Relaxed structures: Pa-3 PtP2(100) on Im-3 IrP3(100)

2 cells of PtP2(100) on 1 of IrP3(100), with [011] along [001]; the film is strained by −0.7% and −0.7% in the plane and +0.4% along its normal. The learned potential PET-MAD placed the film on the substrate, for up to three pairs of terminations. DFT then relaxed up to 6 Å on each side of the interface, with the rest of the substrate held and the rest of the film rigid, and the same atoms of each slab alone.

The interface (24 Ir, 136 P and 32 Pt atoms), relaxed in r2SCAN+rVV10:
192
Lattice="8.0195 0 0 0 8.0195 0 0 0 60.48" pbc="T T F"
P 8.014 2.872 7.429
P 8.017 5.144 7.424
P 2.932 0 8.091
P 5.08 0.001 8.091
P 4.004 2.99 8.34
P 4.005 5.03 8.343
Ir 1.95 2.015 8.862
Ir 6.06 2.014 8.864
Ir 1.949 6.005 8.862
Ir 6.061 6.006 8.865
P 8.017 1.093 9.698
P 1.126 4.01 9.733
P 6.882 4.009 9.733
P 8.016 6.927 9.694
P 2.884 1.181 10.804
P 5.126 1.181 10.806
P 2.885 6.838 10.805
P 5.126 6.838 10.807
P 0.001 1.115 12.023
P 1.169 4.01 11.957
P 6.849 4.011 11.956
P 0 6.907 12.023
Ir 2.005 2.005 12.827
Ir 6.015 2.005 12.827
Ir 2.005 6.015 12.827
Ir 6.015 6.015 12.827
P 2.841 0 13.716
P 5.178 0 13.716
P 4.01 2.895 13.663
P 4.01 5.125 13.663
P 1.115 2.841 14.831
P 6.904 2.841 14.831
P 1.115 5.178 14.831
P 6.904 5.178 14.831
P 2.841 0 15.946
P 5.178 0 15.946
P 4.01 2.895 16
P 4.01 5.125 16
Ir 2.005 2.005 16.836
Ir 6.015 2.005 16.836
Ir 2.005 6.015 16.836
Ir 6.015 6.015 16.836
P 0 1.115 17.673
P 1.169 4.01 17.726
P 6.851 4.01 17.726
P 0 6.904 17.673
P 2.895 1.169 18.841
P 5.125 1.169 18.841
P 2.895 6.851 18.841
P 5.125 6.851 18.841
P 0 1.115 20.01
P 1.169 4.01 19.956
P 6.851 4.01 19.956
P 0 6.904 20.01
Ir 2.005 2.005 20.846
Ir 6.015 2.005 20.846
Ir 2.005 6.015 20.846
Ir 6.015 6.015 20.846
P 2.841 0 21.736
P 5.178 0 21.736
P 4.01 2.895 21.682
P 4.01 5.125 21.682
P 1.115 2.841 22.851
P 6.904 2.841 22.851
P 1.115 5.178 22.851
P 6.904 5.178 22.851
P 2.841 0 23.966
P 5.178 0 23.966
P 4.01 2.895 24.019
P 4.01 5.125 24.019
Ir 2.005 2.005 24.856
Ir 6.015 2.005 24.856
Ir 2.005 6.015 24.856
Ir 6.015 6.015 24.856
P 8.018 6.922 25.631
P 0 1.131 25.683
P 1.157 4.008 25.704
P 6.844 4.003 25.748
P 2.907 1.17 26.895
P 5.152 1.173 26.913
P 5.128 6.841 26.899
P 2.907 6.864 26.87
P 1.178 4.014 27.906
P 7.996 6.937 27.907
P 8.012 1.124 28.034
P 6.844 3.955 27.994
Ir 1.923 6.037 28.775
Ir 6.06 6.003 28.831
Ir 6.005 1.931 28.912
Ir 1.999 2.058 28.869
P 4.027 2.883 29.696
P 3.966 5.192 29.694
P 2.726 0.015 29.974
P 5.23 7.938 29.993
P 0.041 5.355 30.151
P 0.885 3.17 30.622
P 7.186 1.993 31.53
P 3.279 5.676 31.827
P 4.108 2.8 31.9
P 0.111 6.669 31.917
Pt 6.115 7.826 32.331
Pt 2.175 7.731 32.353
Pt 2.094 3.745 32.555
Pt 6.124 3.812 32.561
P 4.137 0.907 32.979
P 0.942 1.702 33.009
P 5.042 5.801 33.07
P 0.099 4.902 33.178
P 7.007 7.8 34.633
P 6.14 2.886 34.723
P 3.011 3.801 34.726
P 2.13 6.929 34.657
Pt 0.118 1.769 35.297
Pt 4.133 1.791 35.308
Pt 0.118 5.802 35.339
Pt 4.133 5.813 35.315
P 2.126 0.664 35.925
P 5.26 7.815 35.928
P 1.236 3.788 35.964
P 6.134 4.679 35.96
P 7.261 1.799 37.538
P 4.127 2.674 37.541
P 3.251 5.808 37.538
P 0.117 6.683 37.541
Pt 2.122 3.803 38.176
Pt 6.131 3.802 38.176
Pt 2.122 7.812 38.176
Pt 6.132 7.812 38.176
P 4.125 0.921 38.81
P 0.993 1.795 38.81
P 0.116 4.931 38.81
P 5.003 5.805 38.81
P 6.13 2.925 40.408
P 2.999 3.801 40.408
P 2.12 6.935 40.408
P 7.009 7.811 40.408
Pt 0.117 1.799 41.044
Pt 4.126 1.796 41.044
Pt 0.116 5.806 41.044
Pt 4.127 5.808 41.044
P 2.123 0.667 41.68
P 1.247 3.804 41.681
P 6.133 4.677 41.68
P 5.257 7.814 41.681
P 7.261 1.799 43.275
P 4.127 2.674 43.278
P 3.251 5.808 43.275
P 0.117 6.683 43.278
Pt 2.122 3.803 43.913
Pt 6.131 3.802 43.913
Pt 2.122 7.812 43.913
Pt 6.132 7.812 43.913
P 4.125 0.921 44.548
P 0.993 1.795 44.547
P 0.116 4.931 44.548
P 5.003 5.805 44.547
P 6.13 2.925 46.145
P 2.999 3.801 46.145
P 2.12 6.935 46.145
P 7.009 7.811 46.145
Pt 0.117 1.799 46.781
Pt 4.126 1.796 46.782
Pt 0.116 5.806 46.782
Pt 4.127 5.808 46.781
P 2.123 0.667 47.417
P 1.247 3.804 47.418
P 6.133 4.677 47.417
P 5.257 7.814 47.418
P 7.248 1.794 49.013
P 4.133 2.686 49.016
P 3.238 5.803 49.013
P 0.123 6.695 49.016
Pt 2.132 3.799 49.629
Pt 6.136 3.792 49.63
Pt 2.126 7.802 49.63
Pt 6.142 7.808 49.629
P 1.012 1.789 50.249
P 5.022 5.799 50.249
P 4.137 0.903 50.252
P 0.127 4.913 50.252
P 6.133 2.925 51.96
P 3.004 3.805 51.962
P 2.124 6.934 51.96
P 7.014 7.815 51.962
Pt 0.156 1.82 52.402
Pt 4.106 1.762 52.404
Pt 0.097 5.771 52.404
Pt 4.165 5.83 52.402
P 2.107 0.768 53.099
P 1.148 3.82 53.096
P 6.116 4.778 53.099
P 5.158 7.829 53.096

The strained slab of Pa-3 PtP2(100) alone (64 P and 32 Pt atoms), relaxed in r2SCAN+rVV10:
96
Lattice="8.0195 0 0 0 8.0195 0 0 0 34.56" pbc="T T F"
P 7.101 1.904 6.652
P 4.037 2.85 6.652
P 3.091 5.914 6.652
P 0.027 6.86 6.652
Pt 6.061 3.837 7.387
Pt 2.104 3.89 7.387
Pt 2.051 7.846 7.387
Pt 6.114 7.9 7.387
P 4.073 0.999 7.817
P 0.932 1.868 7.817
P 0.063 5.009 7.817
P 4.942 5.878 7.817
P 6.144 2.93 9.48
P 3.011 3.806 9.481
P 2.134 6.94 9.48
P 7.021 7.816 9.481
Pt 0.125 1.815 10.106
Pt 4.126 1.806 10.107
Pt 0.117 5.815 10.107
Pt 4.135 5.824 10.106
P 2.127 0.693 10.741
P 1.239 3.813 10.741
P 6.137 4.702 10.741
P 5.248 7.823 10.741
P 7.27 1.805 12.34
P 4.136 2.68 12.344
P 3.26 5.815 12.34
P 0.127 6.69 12.344
Pt 2.131 3.809 12.979
Pt 6.14 3.808 12.979
Pt 2.131 7.818 12.979
Pt 6.141 7.819 12.979
P 4.135 0.928 13.613
P 1.002 1.802 13.613
P 0.125 4.937 13.613
P 5.012 5.812 13.613
P 6.139 2.932 15.211
P 3.008 3.808 15.211
P 2.129 6.941 15.211
P 7.018 7.818 15.211
Pt 0.127 1.805 15.847
Pt 4.135 1.802 15.847
Pt 0.126 5.812 15.847
Pt 4.136 5.815 15.847
P 2.132 0.674 16.483
P 1.256 3.811 16.484
P 6.142 4.684 16.483
P 5.266 7.82 16.484
P 7.27 1.805 18.078
P 4.136 2.68 18.081
P 3.26 5.815 18.078
P 0.127 6.69 18.081
Pt 2.131 3.809 18.716
Pt 6.14 3.808 18.716
Pt 2.131 7.818 18.716
Pt 6.141 7.819 18.716
P 4.135 0.928 19.351
P 1.002 1.802 19.35
P 0.125 4.937 19.351
P 5.012 5.812 19.35
P 6.139 2.932 20.948
P 3.008 3.808 20.948
P 2.129 6.941 20.948
P 7.018 7.818 20.948
Pt 0.127 1.805 21.584
Pt 4.135 1.802 21.585
Pt 0.126 5.812 21.585
Pt 4.136 5.815 21.584
P 2.132 0.674 22.22
P 1.256 3.811 22.221
P 6.142 4.684 22.22
P 5.266 7.82 22.221
P 7.257 1.8 23.816
P 4.142 2.692 23.819
P 3.247 5.81 23.816
P 0.132 6.702 23.819
Pt 2.142 3.805 24.432
Pt 6.145 3.799 24.433
Pt 2.135 7.808 24.433
Pt 6.151 7.815 24.432
P 4.146 0.909 25.055
P 1.021 1.796 25.052
P 0.136 4.919 25.055
P 5.031 5.805 25.052
P 6.143 2.931 26.763
P 3.013 3.812 26.765
P 2.133 6.941 26.763
P 7.023 7.821 26.765
Pt 0.165 1.827 27.205
Pt 4.115 1.768 27.207
Pt 0.106 5.778 27.207
Pt 4.175 5.837 27.205
P 2.116 0.775 27.902
P 1.157 3.826 27.899
P 6.125 4.784 27.902
P 5.167 7.836 27.899
